Relaxed structures from a DFT study of NH3 adsorbed on Mo(110) precovered with 1.7 (CH3)3CN per nm²

They can include metastable forms and reference structures, such as a clean host or a free molecule. Learned potentials proposed many of the starting structures, and made any amorphous part.

A slab (C12H30Mo100N4), relaxed in rev-vdW-DF2 with the first 50 atoms held:
146
Lattice="13.6343 0 0 -4.5448 12.8545 0 0 0 25" pbc="T T F"
Mo 0 0 6
Mo 2.727 0 6
Mo 5.454 0 6
Mo 8.181 0 6
Mo 10.907 0 6
Mo -0.909 2.571 6
Mo 1.818 2.571 6
Mo 4.545 2.571 6
Mo 7.272 2.571 6
Mo 9.998 2.571 6
Mo -1.818 5.142 6
Mo 0.909 5.142 6
Mo 3.636 5.142 6
Mo 6.363 5.142 6
Mo 9.089 5.142 6
Mo -2.727 7.713 6
Mo 0 7.713 6
Mo 2.727 7.713 6
Mo 5.454 7.713 6
Mo 8.181 7.713 6
Mo -3.636 10.284 6
Mo -0.909 10.284 6
Mo 1.818 10.284 6
Mo 4.545 10.284 6
Mo 7.272 10.284 6
Mo 0.909 1.286 8.226
Mo 3.636 1.286 8.226
Mo 6.363 1.286 8.226
Mo 9.089 1.286 8.226
Mo 11.816 1.286 8.226
Mo 0 3.856 8.226
Mo 2.727 3.856 8.226
Mo 5.454 3.856 8.226
Mo 8.181 3.856 8.226
Mo 10.907 3.856 8.226
Mo -0.909 6.427 8.226
Mo 1.818 6.427 8.226
Mo 4.545 6.427 8.226
Mo 7.272 6.427 8.226
Mo 9.999 6.427 8.226
Mo -1.818 8.998 8.226
Mo 0.909 8.998 8.226
Mo 3.636 8.998 8.226
Mo 6.363 8.998 8.226
Mo 9.089 8.998 8.226
Mo -2.727 11.569 8.226
Mo 0 11.569 8.226
Mo 2.727 11.569 8.226
Mo 5.454 11.569 8.226
Mo 8.181 11.569 8.226
Mo 1.818 2.59 10.421
Mo 4.523 2.583 10.45
Mo 10.01 2.562 10.408
Mo 0.017 7.716 10.424
Mo 8.18 7.716 10.447
Mo 1.82 10.27 10.429
Mo 7.253 10.276 10.425
Mo 2.722 0.004 10.463
Mo 8.172 -0.001 10.476
Mo -0.908 2.568 10.48
Mo 7.282 2.568 10.464
Mo -1.82 5.149 10.474
Mo 0.921 5.14 10.472
Mo 3.638 5.144 10.454
Mo 6.363 5.144 10.451
Mo 9.097 5.135 10.471
Mo -2.715 7.709 10.468
Mo 2.73 7.713 10.457
Mo 5.45 7.705 10.456
Mo -0.901 10.278 10.45
Mo 4.537 10.285 10.471
Mo 9.99 10.284 10.464
Mo 0.916 12.847 10.465
Mo -4.536 12.852 10.476
Mo 6.363 12.852 10.478
Mo 3.637 1.273 12.56
Mo 6.318 1.321 12.643
Mo 11.726 1.346 12.613
Mo 0.067 3.767 12.589
Mo 5.455 3.869 12.57
Mo 8.177 3.865 12.573
Mo -0.905 6.406 12.646
Mo 1.806 6.44 12.573
Mo 4.563 6.439 12.588
Mo 7.272 6.438 12.597
Mo -1.808 8.995 12.578
Mo 0.92 8.992 12.576
Mo 3.635 9.018 12.594
Mo 6.389 9.008 12.597
Mo 9.094 8.991 12.58
Mo -2.672 11.532 12.647
Mo 5.547 11.524 12.605
Mo 0.002 11.564 12.581
Mo 0.886 1.252 12.657
Mo 9.089 1.296 12.659
Mo 2.733 3.845 12.725
Mo 10.899 3.844 12.661
Mo 9.958 6.45 12.656
Mo 2.747 11.576 12.656
Mo 8.193 11.57 12.665
N 7.671 0.361 13.934
N 11.332 5.496 13.937
N -4.027 12.466 13.95
N 2.832 3.906 15.027
H 3.532 4.6 15.31
C 7.705 0.3 15.426
H 3.096 2.998 15.421
H -0.698 3.893 15.398
H 1.929 4.18 15.429
C 11.402 5.44 15.427
C -4.071 12.489 15.442
H 12.363 0.937 15.485
H -0.059 5.568 15.531
H 2.367 11.12 15.534
H 4.839 11.766 15.453
H 2.466 0.506 15.619
H 9.853 0.635 15.553
H 1.125 1.698 15.59
H 8.08 2.439 15.644
H 10.418 3.497 15.562
H -1.631 7.53 15.623
H 9.292 10.332 15.625
H -2.638 10.853 15.644
H 7.433 12.048 15.566
H 1.121 12.394 15.597
H 6.356 1.999 15.657
H 9.304 4.889 15.651
H 10.242 7.269 15.69
C -0.864 4.888 15.858
C 2.137 12.125 15.927
C 4.564 12.747 15.883
C 8.142 12.821 15.905
C 1.438 0.708 15.966
C 7.358 1.684 15.993
C 10.295 4.52 15.96
C -2.418 6.854 15.997
C -3.654 11.115 15.984
H 12.636 0.031 17.004
H -0.815 4.777 16.953
H 2.151 12.075 17.027
H 4.612 12.665 16.981
H 1.43 0.732 17.067
H 7.371 1.663 17.094
H 10.327 4.472 17.06
H -2.375 6.833 17.097
H -3.665 11.117 17.086

A slab (C12H30Mo100N4), relaxed in rev-vdW-DF2 with the first 50 atoms held:
146
Lattice="13.6343 0 0 -4.5448 12.8545 0 0 0 25" pbc="T T F"
Mo 0 0 6
Mo 2.727 0 6
Mo 5.454 0 6
Mo 8.181 0 6
Mo 10.907 0 6
Mo -0.909 2.571 6
Mo 1.818 2.571 6
Mo 4.545 2.571 6
Mo 7.272 2.571 6
Mo 9.998 2.571 6
Mo -1.818 5.142 6
Mo 0.909 5.142 6
Mo 3.636 5.142 6
Mo 6.363 5.142 6
Mo 9.089 5.142 6
Mo -2.727 7.713 6
Mo 0 7.713 6
Mo 2.727 7.713 6
Mo 5.454 7.713 6
Mo 8.181 7.713 6
Mo -3.636 10.284 6
Mo -0.909 10.284 6
Mo 1.818 10.284 6
Mo 4.545 10.284 6
Mo 7.272 10.284 6
Mo 0.909 1.286 8.226
Mo 3.636 1.286 8.226
Mo 6.363 1.286 8.226
Mo 9.089 1.286 8.226
Mo 11.816 1.286 8.226
Mo 0 3.856 8.226
Mo 2.727 3.856 8.226
Mo 5.454 3.856 8.226
Mo 8.181 3.856 8.226
Mo 10.907 3.856 8.226
Mo -0.909 6.427 8.226
Mo 1.818 6.427 8.226
Mo 4.545 6.427 8.226
Mo 7.272 6.427 8.226
Mo 9.999 6.427 8.226
Mo -1.818 8.998 8.226
Mo 0.909 8.998 8.226
Mo 3.636 8.998 8.226
Mo 6.363 8.998 8.226
Mo 9.089 8.998 8.226
Mo -2.727 11.569 8.226
Mo 0 11.569 8.226
Mo 2.727 11.569 8.226
Mo 5.454 11.569 8.226
Mo 8.181 11.569 8.226
Mo 0.002 0.02 10.426
Mo 1.816 2.552 10.426
Mo -1.798 5.153 10.424
Mo 0.002 7.714 10.448
Mo 5.452 7.712 10.398
Mo 3.637 12.833 10.425
Mo 5.458 0.002 10.452
Mo -0.912 2.58 10.468
Mo 4.539 2.577 10.469
Mo 7.273 2.565 10.464
Mo 9.996 2.574 10.471
Mo 0.916 5.134 10.474
Mo 3.624 5.141 10.472
Mo 9.101 5.138 10.463
Mo 6.358 5.154 10.463
Mo -2.726 7.713 10.45
Mo 2.735 7.711 10.47
Mo 8.174 7.716 10.469
Mo -0.909 10.278 10.45
Mo 1.798 10.289 10.457
Mo 4.551 10.271 10.468
Mo 7.278 10.285 10.473
Mo 9.994 10.286 10.469
Mo -1.8 12.84 10.461
Mo 6.366 12.853 10.485
Mo 11.905 1.208 12.627
Mo 0.928 1.281 12.573
Mo 3.624 1.321 12.577
Mo 6.372 1.283 12.581
Mo -0.023 3.848 12.585
Mo 5.527 3.817 12.606
Mo 10.902 3.848 12.645
Mo -0.917 6.398 12.585
Mo 7.257 6.425 12.581
Mo 9.997 6.423 12.581
Mo 4.55 6.453 12.648
Mo -1.824 8.977 12.591
Mo 0.897 8.993 12.579
Mo 3.653 9.007 12.578
Mo 6.355 8.969 12.643
Mo -2.721 11.56 12.557
Mo 2.734 11.6 12.572
Mo 5.384 11.635 12.623
Mo 9.112 1.293 12.652
Mo 2.747 3.858 12.653
Mo 8.153 3.873 12.661
Mo 1.778 6.452 12.656
Mo 9.123 8.97 12.655
Mo 0.025 11.553 12.724
Mo 8.172 11.559 12.657
N 9.527 2.918 13.947
N 3.165 5.492 13.932
N 7.73 9.925 13.931
N -0.06 11.612 15.019
H -0.811 12.239 15.329
H 11.085 1.257 15.385
C 9.605 2.858 15.436
H 4.764 3.859 15.38
C 3.248 5.427 15.422
C 7.639 9.987 15.421
H -0.246 10.674 15.389
H 6.135 11.565 15.36
H 0.827 11.954 15.403
H 11.789 2.897 15.518
H 5.43 5.516 15.499
H 5.455 9.916 15.495
H 8.543 0.954 15.577
H 2.231 3.497 15.553
H 10.281 4.925 15.628
H 3.874 7.508 15.624
H 6.991 7.912 15.613
H 8.675 11.906 15.561
H 7.487 2.39 15.668
H 8.513 4.727 15.712
H 1.141 4.904 15.659
H 2.111 7.268 15.704
H 8.756 8.132 15.709
H 9.746 10.485 15.668
C 10.956 2.255 15.847
C 4.612 4.857 15.834
C 6.278 10.57 15.825
C 8.464 1.981 15.973
C 9.474 4.277 16.008
C 2.129 4.519 15.956
C 3.082 6.84 16.001
C 7.787 8.571 15.998
C 8.762 10.882 15.964
H 11.017 2.133 16.94
H 4.677 4.747 16.928
H 6.212 10.694 16.918
H 8.502 1.936 17.073
H 9.529 4.253 17.108
H 2.171 4.465 17.055
H 3.135 6.812 17.1
H 7.725 8.597 17.097
H 8.715 10.935 17.063

A slab (C12H30Mo100N4), relaxed in rev-vdW-DF2 with the first 50 atoms held:
146
Lattice="13.6343 0 0 -4.5448 12.8545 0 0 0 25" pbc="T T F"
Mo 0 0 6
Mo 2.727 0 6
Mo 5.454 0 6
Mo 8.181 0 6
Mo 10.907 0 6
Mo -0.909 2.571 6
Mo 1.818 2.571 6
Mo 4.545 2.571 6
Mo 7.272 2.571 6
Mo 9.998 2.571 6
Mo -1.818 5.142 6
Mo 0.909 5.142 6
Mo 3.636 5.142 6
Mo 6.363 5.142 6
Mo 9.089 5.142 6
Mo -2.727 7.713 6
Mo 0 7.713 6
Mo 2.727 7.713 6
Mo 5.454 7.713 6
Mo 8.181 7.713 6
Mo -3.636 10.284 6
Mo -0.909 10.284 6
Mo 1.818 10.284 6
Mo 4.545 10.284 6
Mo 7.272 10.284 6
Mo 0.909 1.286 8.226
Mo 3.636 1.286 8.226
Mo 6.363 1.286 8.226
Mo 9.089 1.286 8.226
Mo 11.816 1.286 8.226
Mo 0 3.856 8.226
Mo 2.727 3.856 8.226
Mo 5.454 3.856 8.226
Mo 8.181 3.856 8.226
Mo 10.907 3.856 8.226
Mo -0.909 6.427 8.226
Mo 1.818 6.427 8.226
Mo 4.545 6.427 8.226
Mo 7.272 6.427 8.226
Mo 9.999 6.427 8.226
Mo -1.818 8.998 8.226
Mo 0.909 8.998 8.226
Mo 3.636 8.998 8.226
Mo 6.363 8.998 8.226
Mo 9.089 8.998 8.226
Mo -2.727 11.569 8.226
Mo 0 11.569 8.226
Mo 2.727 11.569 8.226
Mo 5.454 11.569 8.226
Mo 8.181 11.569 8.226
Mo 5.471 0.006 10.422
Mo 13.631 0.004 10.448
Mo 7.274 2.555 10.426
Mo 12.708 2.562 10.426
Mo -2.715 7.703 10.408
Mo 2.728 7.732 10.427
Mo 5.447 7.715 10.444
Mo 8.167 0.009 10.465
Mo 1.811 2.572 10.462
Mo 4.568 2.555 10.456
Mo 9.992 2.573 10.469
Mo -1.815 5.141 10.477
Mo 0.917 5.137 10.473
Mo 3.633 5.147 10.462
Mo 6.37 5.136 10.466
Mo 9.08 5.138 10.48
Mo 0.001 7.711 10.482
Mo 8.189 7.712 10.466
Mo -3.632 10.277 10.468
Mo -0.91 10.293 10.478
Mo 1.813 10.29 10.466
Mo 4.549 10.288 10.452
Mo 7.268 10.286 10.453
Mo -1.809 12.85 10.465
Mo 6.36 12.849 10.453
Mo 0.914 1.281 12.582
Mo 3.639 1.275 12.56
Mo 9.102 1.31 12.574
Mo 11.843 1.295 12.596
Mo 2.781 3.822 12.646
Mo 11.008 3.812 12.603
Mo 5.461 3.856 12.563
Mo 4.552 6.421 12.582
Mo -0.992 6.486 12.616
Mo 7.227 6.463 12.644
Mo 0.982 8.917 12.612
Mo 3.634 8.972 12.589
Mo 6.349 9.004 12.594
Mo 9.079 9.007 12.568
Mo -0.016 11.532 12.642
Mo 2.704 11.55 12.569
Mo 5.459 11.567 12.593
Mo 8.174 11.578 12.6
Mo 6.369 1.276 12.706
Mo 0.021 3.872 12.662
Mo 8.213 3.877 12.654
Mo 1.807 6.408 12.66
Mo 10.006 6.451 12.66
Mo -1.836 8.977 12.662
Mo -2.777 11.59 12.651
N 1.436 4.772 13.949
N 8.592 5.521 13.935
N -1.413 10.625 13.938
N 6.395 1.206 15.013
H 7.317 0.892 15.335
H 5.695 0.543 15.359
H 6.206 2.125 15.424
C 1.403 4.827 15.441
C 8.634 5.503 15.428
H -0.208 6.295 15.45
H 0.232 9.067 15.427
C -1.366 10.55 15.429
H 10.459 4.317 15.502
H 10.733 6.082 15.54
H -2.264 8.564 15.527
H 0.811 10.747 15.546
H 8.139 3.397 15.585
H 6.712 4.49 15.6
H -0.758 4.598 15.575
H 3.48 5.476 15.618
H 2.305 6.815 15.555
H 7.081 7.027 15.626
H 8.74 7.674 15.607
H -3.441 9.903 15.621
H -0.915 12.677 15.626
H 0.907 2.711 15.653
H 2.655 3.055 15.667
H -2.643 12.298 15.716
C 0.02 5.308 15.895
C 10.073 5.274 15.898
C 2.479 5.798 15.947
C -2.438 9.574 15.936
C 0.017 10.056 15.874
C 1.671 3.424 16.003
C 7.75 4.363 15.953
C 8.114 6.843 15.966
C -1.642 11.943 16.011
H 10.126 5.239 16.998
H -0.023 5.407 16.992
H 2.466 5.845 17.047
H -2.415 9.512 17.036
H 0.065 9.954 16.97
H 1.659 3.444 17.105
H 7.753 4.345 17.055
H 8.124 6.844 17.068
H -1.585 11.923 17.111

A slab (C12H30Mo100N4), relaxed in rev-vdW-DF2 with the first 50 atoms held:
146
Lattice="13.6343 0 0 -4.5448 12.8545 0 0 0 25" pbc="T T F"
Mo 0 0 6
Mo 2.727 0 6
Mo 5.454 0 6
Mo 8.181 0 6
Mo 10.907 0 6
Mo -0.909 2.571 6
Mo 1.818 2.571 6
Mo 4.545 2.571 6
Mo 7.272 2.571 6
Mo 9.998 2.571 6
Mo -1.818 5.142 6
Mo 0.909 5.142 6
Mo 3.636 5.142 6
Mo 6.363 5.142 6
Mo 9.089 5.142 6
Mo -2.727 7.713 6
Mo 0 7.713 6
Mo 2.727 7.713 6
Mo 5.454 7.713 6
Mo 8.181 7.713 6
Mo -3.636 10.284 6
Mo -0.909 10.284 6
Mo 1.818 10.284 6
Mo 4.545 10.284 6
Mo 7.272 10.284 6
Mo 0.909 1.286 8.226
Mo 3.636 1.286 8.226
Mo 6.363 1.286 8.226
Mo 9.089 1.286 8.226
Mo 11.816 1.286 8.226
Mo 0 3.856 8.226
Mo 2.727 3.856 8.226
Mo 5.454 3.856 8.226
Mo 8.181 3.856 8.226
Mo 10.907 3.856 8.226
Mo -0.909 6.427 8.226
Mo 1.818 6.427 8.226
Mo 4.545 6.427 8.226
Mo 7.272 6.427 8.226
Mo 9.999 6.427 8.226
Mo -1.818 8.998 8.226
Mo 0.909 8.998 8.226
Mo 3.636 8.998 8.226
Mo 6.363 8.998 8.226
Mo 9.089 8.998 8.226
Mo -2.727 11.569 8.226
Mo 0 11.569 8.226
Mo 2.727 11.569 8.226
Mo 5.454 11.569 8.226
Mo 8.181 11.569 8.226
Mo 1.838 2.583 10.424
Mo 3.637 5.145 10.448
Mo 9.087 5.141 10.398
Mo 2.726 7.707 10.45
Mo -0.906 10.304 10.425
Mo 7.272 10.262 10.425
Mo 0.908 12.836 10.426
Mo 2.724 0.009 10.468
Mo 8.175 0.007 10.469
Mo 13.632 0.002 10.471
Mo -0.898 2.567 10.463
Mo 4.552 2.563 10.474
Mo 7.26 2.57 10.472
Mo 9.994 2.582 10.464
Mo 0.909 5.142 10.451
Mo 6.371 5.14 10.47
Mo 11.809 5.144 10.469
Mo -2.72 7.714 10.473
Mo -0.005 7.715 10.469
Mo 5.434 7.718 10.457
Mo 8.187 7.701 10.468
Mo -3.632 10.282 10.485
Mo 1.836 10.268 10.461
Mo 4.548 10.285 10.451
Mo 6.364 12.849 10.464
Mo 9.162 1.246 12.607
Mo 0.903 1.279 12.645
Mo 3.614 1.278 12.584
Mo 2.717 3.828 12.585
Mo -0.003 3.852 12.582
Mo 8.186 3.881 12.648
Mo 10.893 3.853 12.581
Mo 1.81 6.407 12.591
Mo 4.533 6.421 12.579
Mo 7.288 6.437 12.578
Mo 9.989 6.398 12.642
Mo 0.915 8.989 12.557
Mo 6.372 9.028 12.57
Mo 9.021 9.063 12.623
Mo -2.637 11.492 12.627
Mo 0.019 11.566 12.573
Mo 2.715 11.603 12.577
Mo 5.461 11.567 12.581
Mo 8.203 11.575 12.65
Mo 6.384 1.288 12.652
Mo 11.789 1.3 12.663
Mo 5.413 3.882 12.655
Mo -0.878 6.399 12.658
Mo -1.824 8.989 12.656
Mo 3.661 8.982 12.724
N 13.168 0.342 13.944
N 6.798 2.923 13.931
N -2.274 7.359 13.931
N 3.631 9.005 15.018
C 13.251 0.269 15.433
H 8.376 1.276 15.386
C 6.878 2.862 15.422
C -2.372 7.424 15.421
H 2.848 8.449 15.377
H 4.505 8.601 15.37
H 9.863 9.096 15.355
H 3.551 9.963 15.375
H -3.308 11.663 15.364
H 1.789 0.505 15.52
H 9.061 2.926 15.5
H 9.079 7.491 15.472
H 5.837 0.945 15.557
H 0.103 2.386 15.65
H 7.529 4.936 15.617
H 10.481 5.395 15.6
H -1.215 9.272 15.572
H 7.821 11.129 15.551
H 11.993 2.027 15.727
H 4.765 2.367 15.657
H 5.763 4.716 15.701
H -1.379 5.501 15.717
H -0.239 7.783 15.682
H 6.64 12.461 15.663
C 8.235 2.277 15.837
C 9.937 8.091 15.815
C -3.528 12.64 15.838
C 12.992 1.663 16.021
C 5.748 1.97 15.957
C 6.73 4.278 15.997
C 11.313 6.001 15.996
C -1.197 8.244 15.973
C 7.651 12.14 15.96
H 8.297 2.17 16.932
H 9.866 8.214 16.907
H -3.457 12.509 16.93
H 13.045 1.632 17.12
H 5.787 1.919 17.057
H 6.785 4.252 17.097
H 11.238 6.028 17.095
H -1.248 8.296 17.073
H 7.697 12.083 17.059
